Relaxed point defects in ZnSe (P63mc)

Each is one defect in a periodic cell, named by the atoms that it adds and removes. Nearby atoms may have rearranged, and its site needn't be the most stable one. Unless it was free, the lattice is the bulk crystal's, which may come from another functional.

Te in place of one Se atom (Se47TeZn48), relaxed in r2SCAN:
96
Lattice="0 0 13.1396 12.0008 6.9287 0 0 13.8573 0" pbc="T T T"
Zn 1.988 5.78 0.033
Zn 5.997 5.764 0.035
Zn 9.987 5.765 0.033
Zn 3.991 9.232 0.026
Zn 7.989 9.234 0.032
Zn 1.996 12.7 0.033
Zn 6.001 12.689 0.034
Zn 9.999 12.704 0.036
Zn 3.994 16.158 0.033
Zn 7.991 16.165 0.035
Zn 11.998 16.159 0.036
Te 0.011 2.317 2.487
Se 2.03 5.815 2.496
Se 6.004 5.78 2.495
Se 4.007 9.243 2.479
Se 7.965 9.241 2.496
Se 0.011 9.25 2.497
Se 2.03 12.669 2.497
Se 6.012 12.704 2.496
Se 9.994 12.756 2.494
Se 4.054 16.164 2.492
Se 8.009 16.171 2.49
Se 9.975 19.605 2.492
Zn 4.01 4.619 3.318
Zn 2.019 8.114 3.318
Zn 5.982 8.088 3.32
Zn 4.027 11.531 3.319
Zn 0.001 11.561 3.317
Zn 8.018 11.556 3.314
Zn 6.039 15.007 3.33
Zn 10.007 15.051 3.332
Zn 7.984 18.462 3.326
Zn 0.01 4.756 3.366
Zn 9.899 8.028 3.367
Zn 2.121 14.953 3.366
Se 3.99 4.619 5.778
Se 1.995 8.084 5.774
Se 5.992 8.074 5.779
Se 9.976 8.071 5.814
Se 4.001 11.541 5.778
Se 7.998 11.54 5.772
Se 11.996 11.564 5.812
Se 2.019 14.993 5.813
Se 6.003 15.001 5.786
Se 9.994 15.016 5.788
Se 7.988 18.465 5.781
Se 11.993 18.472 5.778
Zn -0.001 2.3 6.597
Zn 2 5.783 6.616
Zn 5.994 5.764 6.608
Zn 3.992 9.231 6.6
Zn 7.979 9.24 6.615
Zn 1.996 12.677 6.615
Zn 6.001 12.689 6.608
Zn 9.981 12.705 6.611
Zn 4.012 16.169 6.611
Zn 7.993 16.163 6.62
Zn 11.999 16.161 6.608
Zn 9.986 19.61 6.61
Se 0.007 2.316 9.065
Se 4.016 2.32 9.062
Se 2.021 5.783 9.07
Se 6.007 5.781 9.067
Se 0.006 9.244 9.067
Se 4.006 9.243 9.055
Se 7.996 9.251 9.069
Se 2.007 12.691 9.069
Se 6.007 12.71 9.068
Se 9.998 12.713 9.063
Se 8.008 16.17 9.076
Se 10.006 19.625 9.062
Zn 0.007 4.64 9.87
Zn 4.014 4.622 9.899
Zn 8.007 4.625 9.892
Zn 2.012 8.095 9.885
Zn 6 8.093 9.889
Zn 9.998 8.081 9.869
Zn 4.013 11.546 9.89
Zn 0.002 11.553 9.897
Zn 8.008 11.559 9.895
Zn 2.02 15.011 9.866
Zn 6.006 15.019 9.896
Zn 10.011 15.016 9.897
Se 1.994 8.085 12.341
Se 5.991 8.075 12.348
Se 9.971 8.066 12.317
Se 3.997 11.544 12.348
Se 11.996 11.566 12.317
Se 2.018 14.996 12.312
Se 7.992 18.47 12.347
Se 3.99 4.618 12.359
Se 8.003 11.544 12.353
Se 5.997 15.002 12.354
Se 9.994 15.015 12.354
Se 11.995 18.472 12.357
Zn 11.997 9.228 13.031
